Relaxed point defects in LiSiGa3MgTe2Se6 (P1)

Each is one defect in a periodic cell, named by the atoms that it adds and removes. Nearby atoms may have rearranged, and its site needn't be the most stable one. Unless it was free, the lattice is the bulk crystal's, which may come from another functional.

Li in place of one Se atom (Ga12Li5Mg4Se23Si4Te8, charge +2, atomic moments summing to 0.6 μB), relaxed in r2SCAN+rVV10:
56
Lattice="11.8281 0.0038 -0.0017 5.6338 0.0224 10.6947 5.7694 -11.5344 0.0006" pbc="T T T"
Li 5.996 -5.652 0.059
Si 9.014 -2.62 0.119
Li 5.902 -0.099 0.119
Si 8.819 -8.457 0.166
Li 11.562 -5.525 0.166
Si 3.099 -2.761 0.165
Te 13.392 -9.518 0.949
Se 4.34 -6.899 1.444
Se 10.077 -7.059 1.479
Te 7.661 -4.175 1.542
Se 10.283 -1.283 1.463
Te 7.406 -9.985 1.551
Te 13.513 -4.283 1.584
Se 4.322 -1.411 1.566
Ga 5.687 -8.45 2.749
Ga 11.732 -8.396 2.672
Ga 11.723 -2.751 2.78
Ga 5.902 -2.754 2.855
Se 10.442 -10.11 3.813
Se 16.094 -10.044 3.914
Se 7.187 -6.972 3.979
Se 13.176 -6.984 4.004
Se 10.338 -4.357 4.05
Se 13.144 -1.218 4.012
Se 4.538 -4.308 4.132
Se 7.394 -1.265 4.062
Mg 8.701 -8.707 5.135
Ga 11.778 -11.357 5.41
Ga 17.489 -11.37 5.392
Mg 14.572 -8.634 5.435
Mg 14.644 -2.826 5.412
Ga 11.849 -5.613 5.481
Ga 5.946 -5.648 5.574
Mg 8.732 -2.956 5.578
Se 18.967 -9.958 6.793
Se 12.972 -9.944 6.966
Te 10.278 -7.191 6.96
Se 13.058 -4.176 6.976
Te 4.568 -1.292 6.994
Te 16.26 -7.111 7.103
Te 10.45 -1.318 7.085
Se 7.295 -4.479 7.192
Ga 14.386 -11.425 8.246
Ga 20.463 -11.281 8.189
Ga 14.549 -5.526 8.311
Ga 8.7 -5.887 8.699
Li 17.788 -8.779 8.786
Se 9.999 -9.525 9.307
Se 13.165 -7.171 9.451
Se 10.08 -4.05 9.532
Se 15.951 -3.923 9.459
Se 7.324 -1.512 9.512
Se 13.313 -1.306 9.467
Se 15.721 -9.946 9.665
Si 20.595 -7.875 10.46
Li 11.41 -11.457 10.615

Li in place of one Te atom (Ga12Li5Mg4Se24Si4Te7, charge +1), relaxed in r2SCAN+rVV10:
56
Lattice="11.8281 0.0038 -0.0017 5.6338 0.0224 10.6947 5.7694 -11.5344 0.0006" pbc="T T T"
Li 11.63 -5.856 0.038
Si 2.978 -2.706 0.008
Li 11.639 -0.098 0.011
Si 14.85 -8.44 0.129
Si 8.936 -2.757 0.062
Si 8.361 -8.346 0.498
Se 4.436 -1.451 1.3
Se 4.356 -7.105 1.429
Te 13.39 -9.962 1.54
Te 7.516 -4.263 1.465
Te 13.457 -4.237 1.455
Se 10.148 -1.4 1.481
Se 9.968 -7.066 1.592
Ga 6.291 -8.377 2.322
Li 8.705 -11.432 2.55
Ga 11.601 -8.44 2.699
Ga 11.716 -2.77 2.727
Ga 5.829 -2.824 2.796
Se 16.617 -9.946 3.643
Se 13.052 -6.94 3.915
Se 10.221 -9.996 4.006
Se 7.329 -6.871 3.976
Se 4.385 -4.369 3.966
Se 10.326 -4.243 4.032
Se 13.186 -1.273 4.027
Se 7.223 -1.227 3.961
Mg 14.702 -8.651 5.01
Ga 11.677 -11.374 5.433
Ga 17.649 -11.235 5.389
Ga 5.788 -5.7 5.436
Ga 11.743 -5.588 5.449
Mg 14.67 -2.908 5.436
Mg 8.627 -8.519 5.451
Mg 8.686 -2.797 5.452
Se 13.03 -9.839 6.715
Se 7.05 -4.23 6.895
Se 13.043 -4.208 6.942
Se 18.919 -9.914 6.97
Te 16.179 -7.24 6.983
Te 10.35 -7.08 7.046
Te 4.521 -1.324 7.022
Te 10.368 -1.106 6.995
Ga 14.48 -5.672 8.248
Ga 8.559 -5.583 8.197
Ga 20.411 -11.326 8.254
Ga 14.34 -11.177 8.264
Se 9.932 -3.934 9.333
Se 13.251 -1.414 9.421
Se 9.986 -9.778 9.533
Se 19.083 -7.194 9.489
Se 12.971 -7.14 9.507
Se 15.898 -4.095 9.467
Se 7.239 -1.342 9.458
Se 15.352 -9.791 9.996
Li 17.331 -11.406 10.6
Li 11.331 -5.573 10.596

Li in place of one Te atom (Ga12Li5Mg4Se24Si4Te7, charge +3), relaxed in r2SCAN+rVV10:
56
Lattice="11.8281 0.0038 -0.0017 5.6338 0.0224 10.6947 5.7694 -11.5344 0.0006" pbc="T T T"
Li 5.865 -0.031 0.002
Li 11.795 -0.028 0.042
Si 14.778 -8.45 0.095
Si 8.938 -2.671 0.091
Si 8.862 -8.472 0.167
Li 5.788 -5.679 0.171
Si 3.06 -2.651 0.191
Se 15.936 -7.035 1.448
Te 13.406 -4.24 1.436
Te 13.391 -10.014 1.451
Se 10.11 -7.096 1.507
Te 7.567 -4.187 1.543
Se 4.296 -1.317 1.541
Se 10.168 -1.299 1.458
Te 7.4 -9.948 1.604
Ga 11.672 -8.515 2.675
Ga 17.424 -8.411 2.749
Ga 11.689 -2.71 2.674
Ga 5.829 -2.723 2.812
Se 16.132 -10.103 3.928
Se 10.339 -4.378 3.927
Se 10.407 -10.11 3.951
Se 13.144 -7.086 4.005
Se 7.093 -6.93 3.957
Se 4.381 -4.287 3.995
Se 13.118 -1.252 3.988
Se 7.321 -1.234 3.998
Mg 8.18 -9.164 4.612
Ga 12.147 -5.306 5.108
Ga 11.72 -11.446 5.446
Ga 17.521 -11.393 5.439
Mg 14.653 -8.638 5.404
Mg 8.787 -2.838 5.393
Mg 14.648 -2.773 5.411
Ga 5.757 -5.6 5.475
Se 18.905 -9.93 6.797
Se 13.069 -10.022 6.87
Se 7.09 -4.121 6.889
Se 12.978 -4.167 6.981
Te 16.241 -7.102 7.08
Te 4.545 -1.342 7.063
Te 10.423 -1.333 7.068
Ga 20.337 -11.358 8.125
Li 11.61 -8.545 8.226
Ga 14.558 -5.531 8.245
Ga 14.489 -11.363 8.322
Ga 8.152 -5.187 8.694
Se 19.092 -7.286 9.26
Se 13.22 -1.411 9.405
Se 15.825 -9.755 9.549
Se 21.718 -9.823 9.497
Se 10.004 -3.996 9.539
Se 15.924 -4.004 9.511
Se 7.328 -1.408 9.514
Se 13.145 -7.054 9.582
Li 17.297 -5.863 10.608

Li in place of one Te atom (Ga12Li5Mg4Se24Si4Te7, charge -1), relaxed in r2SCAN+rVV10:
56
Lattice="11.8281 0.0038 -0.0017 5.6338 0.0224 10.6947 5.7694 -11.5344 0.0006" pbc="T T T"
Li 5.791 -5.871 0.017
Si 14.8 -8.44 0.118
Si 8.965 -2.709 0.104
Si 2.978 -2.644 0.122
Si 8.88 -8.785 0.236
Li 17.619 -11.198 0.37
Se 10.162 -7.138 1.398
Se 4.325 -1.294 1.42
Te 13.355 -9.985 1.49
Se 16.122 -7.259 1.493
Te 7.519 -4.223 1.497
Te 13.432 -4.199 1.509
Se 10.182 -1.325 1.479
Li 8.352 -10.751 2.243
Ga 5.924 -9.075 2.48
Ga 11.675 -8.402 2.709
Ga 5.826 -2.704 2.766
Ga 11.703 -2.708 2.752
Se 7.098 -7.125 3.873
Se 4.415 -4.279 3.928
Se 10.232 -9.941 4.004
Se 13.108 -6.955 4.024
Se 10.336 -4.288 3.978
Se 7.228 -1.155 3.976
Se 13.13 -1.145 3.986
Se 16.012 -10.152 4.096
Ga 5.849 -5.678 5.325
Mg 8.69 -2.817 5.348
Mg 14.613 -2.844 5.347
Mg 14.518 -8.612 5.439
Mg 8.571 -8.486 5.42
Ga 11.629 -11.35 5.454
Ga 17.476 -11.338 5.505
Ga 11.75 -5.572 5.469
Se 7.113 -4.209 6.84
Se 18.91 -9.976 6.927
Se 13.068 -4.186 6.939
Se 12.904 -9.952 6.962
Te 16.251 -7.065 6.988
Te 4.491 -1.365 6.995
Te 10.341 -7.056 7.063
Te 10.377 -1.406 7.064
Ga 14.506 -11.286 8.247
Ga 20.403 -11.347 8.243
Ga 8.573 -5.538 8.232
Ga 14.502 -5.644 8.311
Se 15.971 -9.735 9.32
Se 19.069 -7.18 9.43
Se 9.938 -9.8 9.526
Se 9.931 -3.992 9.544
Se 15.919 -4.022 9.497
Se 13.251 -1.42 9.45
Se 13.219 -7.268 9.568
Se 7.283 -1.169 9.655
Li 17.301 -11.44 10.585
Li 17.351 -5.764 10.682

Li in place of one Te atom (Ga12Li5Mg4Se24Si4Te7, charge -3), relaxed in r2SCAN+rVV10:
56
Lattice="11.8281 0.0038 -0.0017 5.6338 0.0224 10.6947 5.7694 -11.5344 0.0006" pbc="T T T"
Li 5.83 -5.897 0.133
Si 8.831 -2.885 0.127
Si 3.04 -2.691 0.086
Si 8.879 -8.823 0.223
Si 15.023 -8.341 0.194
Li 17.522 -11.333 0.294
Te 13.411 -9.997 1.325
Se 10.207 -7.194 1.378
Se 10.116 -1.425 1.421
Se 4.36 -1.341 1.405
Te 13.451 -4.225 1.46
Se 16.063 -7.061 1.719
Te 7.551 -4.372 1.724
Li 8.358 -10.764 2.221
Ga 5.909 -8.946 2.439
Ga 11.734 -8.504 2.649
Ga 11.726 -2.703 2.686
Ga 5.816 -2.76 2.811
Se 15.874 -10.198 3.885
Se 7.057 -6.982 3.893
Se 13.125 -1.124 3.907
Se 10.267 -9.985 3.953
Se 13.13 -7.01 3.969
Se 10.399 -4.281 3.968
Se 7.175 -1.17 4.021
Se 4.346 -4.175 4.096
Ga 17.433 -11.21 5.329
Mg 8.552 -8.479 5.256
Mg 8.7 -2.828 5.321
Mg 14.563 -8.651 5.38
Ga 5.825 -5.618 5.407
Ga 11.799 -5.619 5.414
Mg 14.606 -2.654 5.517
Ga 11.55 -11.421 5.557
Se 18.763 -9.793 6.629
Se 12.95 -9.967 6.933
Te 10.33 -7.098 6.946
Se 7.136 -4.163 6.895
Se 13.068 -4.238 6.905
Te 16.248 -7.093 7.009
Te 10.419 -1.355 6.952
Te 16.075 -1.065 7.195
Ga 14.531 -11.313 8.206
Ga 8.627 -5.559 8.198
Ga 14.516 -5.656 8.316
Ga 19.981 -10.892 8.768
Se 15.991 -9.796 9.333
Se 19.203 -7.213 9.435
Se 10.009 -4.021 9.501
Se 13.041 -1.88 9.478
Se 13.219 -7.279 9.563
Se 15.922 -4.11 9.554
Se 7.33 -1.228 9.612
Se 10.378 -9.441 9.73
Li 11.627 -0.051 10.484
Li 17.406 -5.853 10.631

Li in place of one Te atom (Ga12Li5Mg4Se24Si4Te7, charge +2, atomic moments summing to 0.6 μB), relaxed in r2SCAN+rVV10:
56
Lattice="11.8281 0.0038 -0.0017 5.6338 0.0224 10.6947 5.7694 -11.5344 0.0006" pbc="T T T"
Li 5.898 -0.023 0.004
Li 11.811 -0.048 0.021
Si 14.716 -8.473 0.066
Li 5.752 -5.653 0.136
Si 8.939 -2.681 0.09
Si 8.873 -8.492 0.159
Si 3.143 -2.651 0.197
Se 15.936 -7.08 1.409
Se 10.186 -1.309 1.449
Te 13.41 -10.058 1.505
Se 10.116 -7.119 1.504
Te 13.456 -4.218 1.49
Te 7.406 -9.976 1.585
Te 7.562 -4.185 1.55
Se 4.311 -1.262 1.555
Ga 11.662 -8.559 2.673
Ga 17.42 -8.428 2.716
Ga 11.719 -2.702 2.674
Ga 5.827 -2.693 2.8
Se 16.148 -10.109 3.941
Se 7.074 -6.945 3.923
Se 10.373 -4.381 3.894
Se 4.359 -4.281 3.922
Se 10.385 -10.084 4.024
Se 13.139 -7.118 3.998
Se 7.321 -1.193 3.972
Se 13.128 -1.23 4.001
Mg 8.142 -9.15 4.64
Ga 12.184 -5.299 5.079
Mg 8.78 -2.85 5.324
Mg 14.663 -8.64 5.413
Ga 5.776 -5.537 5.422
Mg 14.668 -2.779 5.385
Ga 11.724 -11.457 5.465
Ga 17.524 -11.397 5.462
Se 7.119 -4.106 6.748
Se 18.897 -9.937 6.826
Se 13.075 -10.026 6.888
Te 16.274 -7.077 7.03
Se 13.007 -4.167 6.963
Te 10.417 -1.372 7.044
Te 4.553 -1.371 7.072
Ga 20.357 -11.366 8.129
Li 11.584 -8.537 8.241
Ga 14.584 -5.544 8.232
Ga 14.502 -11.393 8.321
Ga 7.726 -4.891 9.015
Se 19.064 -7.329 9.293
Se 13.224 -1.431 9.392
Se 21.722 -9.853 9.513
Se 15.838 -9.76 9.524
Se 9.981 -3.991 9.522
Se 15.934 -4.037 9.545
Se 7.354 -1.427 9.531
Se 13.162 -7.056 9.581
Li 17.371 -5.885 10.66

Li in place of one Ga atom (Ga11Li5Mg4Se24Si4Te8, charge -1, atomic moments summing to 0.6 μB), relaxed in r2SCAN+rVV10:
56
Lattice="11.8281 0.0038 -0.0017 5.6338 0.0224 10.6947 5.7694 -11.5344 0.0006" pbc="T T T"
Li 17.526 -11.489 0.043
Li 5.833 -5.793 0.025
Si 8.913 -8.502 0.108
Si 14.961 -8.416 0.122
Si 8.843 -2.777 0.103
Si 3.023 -2.739 0.081
Li 5.921 -0.121 0.052
Te 13.46 -9.976 1.438
Se 10.193 -7.114 1.415
Se 10.156 -1.409 1.429
Te 13.434 -4.274 1.461
Se 4.262 -1.405 1.482
Te 7.502 -9.989 1.56
Se 16.054 -7.002 1.576
Te 7.552 -4.347 1.604
Ga 11.744 -8.497 2.694
Ga 11.688 -2.778 2.696
Ga 5.762 -8.452 2.755
Ga 5.798 -2.805 2.756
Se 10.353 -10.051 3.905
Se 16.202 -10.064 3.936
Se 13.117 -1.278 3.921
Se 7.193 -6.97 4.032
Se 13.137 -6.984 3.982
Se 10.343 -4.349 3.971
Se 7.215 -1.256 3.99
Se 4.394 -4.302 4.054
Mg 8.705 -8.625 5.3
Mg 8.722 -2.858 5.35
Ga 17.632 -11.349 5.398
Mg 14.576 -8.637 5.359
Ga 11.776 -5.614 5.442
Mg 14.599 -2.804 5.408
Ga 11.655 -11.394 5.453
Ga 5.839 -5.597 5.489
Se 19.204 -10.198 6.753
Se 12.998 -9.983 6.907
Se 7.136 -4.163 6.935
Se 13.057 -4.217 6.929
Te 16.288 -7.154 7.03
Te 10.353 -7.111 6.989
Te 10.426 -1.324 6.965
Te 15.971 -0.984 7.003
Ga 14.476 -11.364 8.231
Ga 8.633 -5.58 8.224
Ga 14.56 -5.6 8.234
Li 20.127 -11.114 8.908
Se 13.193 -7.221 9.445
Se 15.875 -9.853 9.528
Se 19.152 -7.199 9.454
Se 10.02 -4.03 9.484
Se 15.903 -4.022 9.48
Se 13.112 -1.608 9.494
Se 7.301 -1.409 9.452
Se 10.115 -9.626 9.584
Li 17.389 -5.762 10.602

Li in place of one Si atom (Ga12Li5Mg4Se24Si3Te8, charge -2, atomic moments summing to 0.6 μB), relaxed in r2SCAN+rVV10:
56
Lattice="11.8281 0.0038 -0.0017 5.6338 0.0224 10.6947 5.7694 -11.5344 0.0006" pbc="T T T"
Li 5.827 -5.793 0.007
Li 5.845 -11.467 0.077
Si 14.807 -8.511 0.073
Li 11.596 -5.92 0.106
Si 3.037 -2.778 0.096
Si 8.972 -2.686 0.082
Se 16.034 -7.153 1.438
Se 4.308 -1.414 1.449
Se 10.224 -1.316 1.434
Te 13.422 -10.011 1.497
Te 13.419 -4.278 1.485
Te 7.562 -4.23 1.485
Te 7.45 -10.026 1.767
Se 10.174 -7.075 1.783
Ga 11.735 -2.716 2.703
Ga 17.427 -8.581 2.82
Ga 11.778 -8.407 2.769
Ga 5.836 -2.767 2.766
Se 13.131 -1.134 3.924
Se 10.472 -10.136 3.95
Se 6.995 -6.946 3.966
Se 4.392 -4.295 3.979
Se 10.388 -4.274 3.951
Se 7.295 -1.271 3.997
Se 16.027 -10.067 4.138
Se 13.255 -7.004 4.13
Mg 8.641 -8.645 4.977
Mg 14.613 -2.782 5.305
Ga 11.797 -5.588 5.426
Mg 8.747 -2.892 5.361
Ga 11.772 -11.405 5.502
Ga 17.542 -11.354 5.49
Ga 5.752 -5.592 5.517
Mg 14.54 -8.594 5.675
Se 19 -9.926 6.777
Te 10.224 -7.135 6.793
Se 7.135 -4.175 6.918
Se 13.047 -4.103 6.851
Te 4.5 -1.376 6.997
Te 10.424 -1.417 6.994
Se 12.975 -10.05 7.071
Te 16.24 -7.021 7.186
Ga 20.42 -11.306 8.183
Ga 8.608 -5.636 8.18
Ga 14.606 -11.365 8.343
Ga 14.353 -5.551 8.32
Se 12.963 -7.096 9.336
Se 19.075 -7.218 9.44
Se 13.27 -1.383 9.42
Se 15.966 -9.932 9.517
Se 9.989 -9.781 9.461
Se 9.996 -4.098 9.484
Se 15.895 -4.057 9.529
Se 7.348 -1.445 9.49
Li 14.642 -8.272 10.684
Li 11.553 -0.007 10.69

Mg in place of one Se atom (Ga12Li4Mg5Se23Si4Te8, charge +2), relaxed in r2SCAN+rVV10:
56
Lattice="11.8281 0.0038 -0.0017 5.6338 0.0224 10.6947 5.7694 -11.5344 0.0006" pbc="T T T"
Li 5.821 -5.859 0.036
Li 11.823 0.002 0.07
Si 8.929 -8.458 0.183
Li 11.641 -5.517 0.169
Si 8.942 -2.678 0.166
Si 3.059 -2.641 0.153
Li 5.948 -0.121 0.157
Se 15.876 -7.135 1.305
Se 10.293 -7.146 1.453
Te 7.552 -4.248 1.541
Te 13.539 -4.232 1.538
Se 10.227 -1.351 1.523
Te 13.446 -10.12 1.575
Te 7.484 -9.963 1.565
Se 4.275 -1.321 1.562
Ga 5.62 -8.45 2.634
Ga 11.761 -8.586 2.791
Ga 5.81 -2.75 2.787
Ga 11.763 -2.746 2.779
Se 7.136 -6.982 3.914
Se 10.289 -10.051 4.029
Se 16.166 -10.037 3.972
Se 13.156 -7.01 4.031
Se 4.423 -4.339 3.998
Se 10.39 -4.345 3.997
Se 7.237 -1.177 3.971
Se 13.18 -1.187 3.996
Mg 8.662 -8.528 5.297
Mg 8.783 -2.746 5.255
Ga 17.565 -11.34 5.411
Mg 14.603 -8.618 5.44
Ga 5.938 -5.543 5.405
Mg 14.633 -2.83 5.377
Ga 11.696 -11.35 5.489
Ga 11.82 -5.625 5.471
Se 19.028 -9.992 6.902
Se 7.15 -4.028 6.895
Se 13.002 -9.929 6.976
Se 13.089 -4.207 6.957
Te 4.552 -1.387 7.004
Te 10.467 -1.327 7.012
Te 10.32 -7.095 7.095
Te 16.368 -7.017 7.084
Ga 8.972 -5.094 7.903
Ga 14.484 -11.371 8.197
Ga 20.497 -11.43 8.297
Ga 14.568 -5.515 8.342
Mg 18.074 -8.504 8.868
Se 21.765 -9.834 9.526
Se 13.252 -7.208 9.472
Se 15.945 -3.942 9.533
Se 7.348 -1.397 9.471
Se 13.242 -1.432 9.458
Se 15.893 -9.893 9.634
Se 10.126 -3.936 9.597
Si 20.198 -8.493 10.615

Mg in place of one Se atom (Ga12Li4Mg5Se23Si4Te8, charge +4), relaxed in r2SCAN+rVV10:
56
Lattice="11.8281 0.0038 -0.0017 5.6338 0.0224 10.6947 5.7694 -11.5344 0.0006" pbc="T T T"
Si 8.849 -8.53 0.044
Si 8.943 -2.766 0.09
Si 2.981 -2.642 0.136
Li 11.755 0.002 0.071
Se 10.374 -7.316 1.347
Se 15.956 -7.16 1.348
Te 7.194 -4.248 1.286
Te 13.377 -10.095 1.448
Te 13.468 -4.224 1.545
Se 10.082 -1.388 1.51
Se 4.251 -1.308 1.507
Te 7.557 -9.955 1.694
Ga 17.183 -8.906 2.352
Mg 9.18 -5.539 2.606
Ga 11.774 -2.647 2.686
Ga 5.702 -2.692 2.832
Ga 11.789 -8.653 2.915
Se 4.343 -4.396 3.929
Se 7.271 -1.255 3.926
Se 13.161 -1.148 3.947
Se 16.058 -10.145 4.003
Se 13.136 -6.952 3.967
Se 10.27 -10.104 4.079
Se 10.457 -4.132 4.206
Mg 14.579 -2.794 5.32
Ga 11.724 -11.476 5.443
Ga 17.598 -11.354 5.447
Mg 14.531 -8.578 5.408
Ga 11.894 -5.636 5.545
Mg 8.696 -2.684 5.489
Ga 17.291 -5.135 5.842
Mg 9.426 -9.297 6.368
Se 12.934 -9.976 6.899
Se 18.86 -9.971 6.968
Se 13.116 -4.157 6.962
Se 7.115 -4.01 7.022
Te 4.449 -1.373 7.026
Te 16.31 -7.131 7.055
Te 10.438 -1.278 7.079
Te 10.373 -6.891 7.178
Ga 20.206 -11.504 8.279
Ga 14.418 -11.324 8.261
Ga 14.545 -5.598 8.27
Ga 8.519 -5.484 8.33
Se 18.991 -7.211 9.347
Se 21.662 -9.871 9.4
Se 13.159 -7.252 9.411
Se 15.851 -9.796 9.481
Se 9.938 -3.934 9.51
Se 13.125 -1.584 9.471
Se 7.259 -1.347 9.509
Se 15.935 -4.102 9.581
Li 11.222 -5.949 10.341
Si 20.305 -8.498 10.685
Li 17.499 -5.733 10.686
Li 11.461 -0.035 10.672

Mg in place of one Se atom (Ga12Li4Mg5Se23Si4Te8, charge -2), loosely relaxed in r2SCAN+rVV10:
56
Lattice="11.8281 0.0038 -0.0017 5.6338 0.0224 10.6947 5.7694 -11.5344 0.0006" pbc="T T T"
Si 3.046 -2.751 0.033
Si 8.803 -2.749 0.087
Li 11.726 -11.504 0.21
Si 14.822 -8.563 0.233
Li 11.999 -0.132 0.439
Se 10.783 -7.202 0.861
Te 7.397 -4.372 1.382
Te 13.504 -4.422 1.365
Se 16.113 -7.055 1.46
Se 10.167 -1.593 1.496
Se 4.272 -1.419 1.452
Te 7.694 -9.792 1.612
Te 13.553 -10.17 1.819
Ga 11.665 -3.093 2.705
Ga 5.743 -2.844 2.738
Ga 11.821 -8.544 2.781
Ga 5.833 -8.309 2.779
Se 13.063 -1.495 3.731
Se 16.366 -9.972 3.893
Se 10.274 -9.95 4.003
Se 10.185 -4.541 3.959
Se 4.35 -4.385 3.977
Se 7.154 -1.342 3.996
Se 13.064 -6.959 4.115
Se 7.305 -6.956 4.155
Ga 18.341 -10.937 5.173
Mg 14.648 -8.69 5.275
Mg 14.532 -2.837 5.29
Ga 11.662 -11.343 5.406
Mg 8.85 -2.797 5.381
Ga 5.91 -5.474 5.464
Mg 8.483 -8.8 5.619
Ga 11.541 -5.729 5.58
Te 10.632 -1.125 6.706
Se 7.089 -3.97 6.846
Se 13.06 -10.005 6.858
Se 12.952 -4.211 6.864
Te 4.297 -1.169 6.931
Te 16.297 -7.058 7.006
Te 10.093 -7.101 7.226
Se 18.916 -9.567 7.676
Ga 14.574 -11.493 8.071
Ga 14.454 -5.583 8.121
Ga 20.454 -11.176 8.531
Ga 8.021 -5.645 8.491
Se 9.845 -4.048 9.32
Se 15.73 -3.907 9.311
Se 13.212 -7.25 9.373
Se 15.885 -9.925 9.454
Mg 18.376 -7.838 9.481
Se 7.332 -1.354 9.477
Se 13.176 -1.34 9.501
Se 21.993 -9.968 9.892
Li 17.512 -5.211 10.212
Li 11.283 -5.819 10.418
Si 14.656 -8.448 10.676

Mg in place of one Se atom (Ga12Li4Mg5Se23Si4Te8, charge -4), loosely relaxed in r2SCAN+rVV10:
56
Lattice="11.8281 0.0038 -0.0017 5.6338 0.0224 10.6947 5.7694 -11.5344 0.0006" pbc="T T T"
Si 8.867 -8.615 0.087
Si 14.676 -8.453 0.146
Si 3.051 -2.774 0.129
Si 8.752 -2.608 0.359
Se 10.255 -7.203 1.349
Se 10.443 -1.199 1.446
Te 13.309 -10.103 1.5
Te 7.403 -9.939 1.495
Se 15.847 -7.167 1.495
Te 13.425 -4.274 1.515
Se 4.363 -1.488 1.469
Te 7.022 -4.905 1.666
Ga 11.806 -2.624 2.717
Ga 11.661 -8.604 2.809
Ga 5.642 -3.077 2.861
Ga 6.066 -7.915 3.241
Mg 8.525 -6.29 3.411
Se 16.19 -10.015 3.945
Se 7.236 -1.473 3.908
Se 10.301 -10.178 4.021
Se 10.347 -4.266 4.019
Se 13.034 -7.037 4.058
Se 13.191 -1.217 4.116
Se 16.014 -4.276 4.258
Ga 6.181 -5.798 5.069
Mg 8.62 -8.484 5.155
Ga 17.501 -11.286 5.406
Mg 14.654 -8.62 5.415
Ga 5.992 0.009 5.383
Ga 11.717 -5.642 5.545
Mg 8.64 -2.92 5.507
Mg 14.549 -2.788 5.631
Se 18.896 -9.812 6.75
Se 13.025 -10.057 6.865
Te 16.256 -6.999 6.941
Te 10.436 -1.368 7.004
Te 10.31 -7.129 7.117
Se 12.955 -4.22 7.053
Se 7.072 -4.142 7.067
Te 4.515 -1.258 7.102
Ga 20.332 -11.165 8.148
Ga 14.497 -11.402 8.245
Ga 8.525 -5.558 8.257
Ga 14.585 -5.586 8.302
Se 13.296 -1.236 9.348
Se 13.205 -7.308 9.407
Se 18.963 -7.232 9.388
Se 15.905 -9.863 9.466
Se 21.696 -9.716 9.524
Se 10.002 -4.102 9.541
Se 7.354 -1.444 9.489
Se 15.786 -3.982 9.619
Li 11.181 -6.176 10.543
Li 11.453 -11.411 10.631
Li 17.35 -5.659 10.565
Li 11.514 -0.089 10.662

Mg in place of one Se atom (Ga12Li4Mg5Se23Si4Te8, charge +3, atomic moments summing to 0.5 μB), loosely relaxed in r2SCAN+rVV10:
56
Lattice="11.8281 0.0038 -0.0017 5.6338 0.0224 10.6947 5.7694 -11.5344 0.0006" pbc="T T T"
Li 11.853 -0.047 0.042
Si 14.694 -8.666 0.062
Li 5.81 -5.876 0.058
Li 5.861 -0.236 0.079
Si 8.909 -8.472 0.176
Li 11.617 -5.476 0.19
Si 8.945 -2.667 0.167
Si 3.064 -2.645 0.155
Se 10.316 -7.181 1.423
Se 15.859 -7.167 1.369
Te 13.326 -10.189 1.546
Te 13.553 -4.238 1.539
Se 10.223 -1.327 1.519
Te 7.461 -9.973 1.553
Te 7.55 -4.221 1.551
Se 4.236 -1.31 1.589
Ga 17.479 -8.466 2.693
Ga 5.801 -2.725 2.78
Ga 11.782 -2.732 2.762
Ga 11.728 -8.559 2.869
Se 7.156 -6.968 3.913
Se 7.224 -1.087 3.922
Se 10.241 -10.038 4.043
Se 16.136 -10.016 3.997
Se 13.187 -7.018 4.038
Se 4.437 -4.331 4
Se 10.413 -4.35 3.957
Se 13.186 -1.167 3.986
Mg 8.804 -2.707 5.144
Mg 8.659 -8.486 5.336
Ga 17.551 -11.353 5.402
Ga 5.967 -5.52 5.409
Mg 14.637 -2.824 5.365
Ga 11.68 -11.312 5.493
Mg 14.629 -8.582 5.517
Ga 11.835 -5.613 5.457
Se 7.191 -3.956 6.829
Se 19.023 -10 6.902
Se 13.106 -4.206 6.947
Se 12.986 -9.917 6.994
Te 4.576 -1.394 6.998
Te 10.448 -1.341 6.987
Te 10.321 -7.043 7.108
Te 16.428 -6.99 7.139
Ga 9.037 -4.969 7.848
Ga 14.442 -11.412 8.173
Ga 20.487 -11.46 8.261
Ga 14.578 -5.501 8.354
Mg 18.01 -8.649 8.912
Se 13.242 -1.439 9.439
Se 9.963 -9.841 9.481
Se 13.25 -7.197 9.473
Se 15.949 -3.912 9.529
Se 7.333 -1.448 9.452
Se 15.843 -9.944 9.633
Se 10.17 -3.914 9.623

Mg in place of one Se atom (Ga12Li4Mg5Se23Si4Te8, charge +1, atomic moments summing to 0.6 μB), relaxed in r2SCAN+rVV10:
56
Lattice="11.8281 0.0038 -0.0017 5.6338 0.0224 10.6947 5.7694 -11.5344 0.0006" pbc="T T T"
Si 14.654 -8.613 0.035
Si 8.992 -8.405 0.131
Si 3.068 -2.702 0.108
Li 5.951 -0.079 0.098
Li 11.884 -0.001 0.106
Si 8.974 -2.69 0.152
Se 10.415 -7.091 1.347
Se 15.917 -7.163 1.354
Te 7.56 -9.912 1.538
Te 7.544 -4.247 1.489
Te 13.493 -4.207 1.543
Se 4.313 -1.35 1.478
Se 10.23 -1.34 1.512
Te 13.431 -10.154 1.645
Ga 5.7 -8.442 2.678
Ga 11.758 -8.539 2.806
Ga 5.834 -2.74 2.759
Ga 11.744 -2.727 2.804
Se 7.164 -6.961 3.946
Se 4.404 -4.329 3.917
Se 10.295 -10.054 4.001
Se 16.207 -10.032 3.987
Se 10.361 -4.314 4.007
Se 7.275 -1.22 4.013
Se 13.182 -1.163 4.002
Se 13.106 -6.97 4.075
Mg 8.724 -8.502 5.334
Mg 14.645 -2.838 5.342
Mg 14.579 -8.613 5.404
Ga 5.905 -5.482 5.386
Mg 8.772 -2.835 5.396
Ga 11.715 -11.342 5.475
Ga 17.58 -11.337 5.461
Ga 11.711 -5.612 5.542
Se 19.046 -9.952 6.93
Se 13.089 -4.18 6.935
Se 7.104 -4.086 6.886
Se 13.022 -9.93 6.972
Te 16.319 -7.008 7.013
Te 4.547 -1.371 6.986
Te 10.246 -7.057 7.134
Te 10.493 -1.34 7.06
Ga 14.525 -11.344 8.214
Ga 20.503 -11.417 8.294
Ga 14.563 -5.499 8.303
Ga 8.26 -5.691 8.394
Mg 18.261 -8.216 8.815
Se 13.25 -7.178 9.464
Se 9.872 -4.099 9.461
Se 15.961 -3.944 9.501
Se 13.266 -1.426 9.466
Se 7.371 -1.348 9.486
Se 9.987 -9.865 9.554
Se 15.971 -9.796 9.56
Li 17.502 -5.529 10.617
Li 11.387 -5.758 10.657
